Relaxed crystal structures

La3InN (Cmcm), relaxed in r2SCAN:
{"group": "Cmcm", "cell": {"a": 3.801, "b": 13.606, "c": 10.625}, "sites": [["La", "4c", 0, 0.0395, 0.25], ["La", "8f", 0, 0.3785, 0.0378], ["In", "4c", 0, 0.749, 0.25], ["N", "4a", 0, 0, 0]]}

Ba3AgN (P63/mmc), relaxed in r2SCAN:
{"group": "P6_3/mmc", "cell": {"a": 7.776, "c": 6.639}, "sites": [["Ba", "6h", 0.8447, 0.6894, 0.25], ["Ag", "2c", "1/3", "2/3", 0.25], ["N", "2a", 0, 0, 0]]}

Ba6SnSbN2 (P-6m2), relaxed in r2SCAN:
{"group": "P-6m2", "cell": {"a": 7.645, "c": 6.686}, "sites": [["Ba", "3j", 0.8409, 0.1591, 0], ["Ba", "3k", 0.158, 0.842, 0.5], ["Sn", "1c", "1/3", "2/3", 0], ["Sb", "1f", "2/3", "1/3", 0.5], ["N", "2g", 0, 0, 0.2513]]}
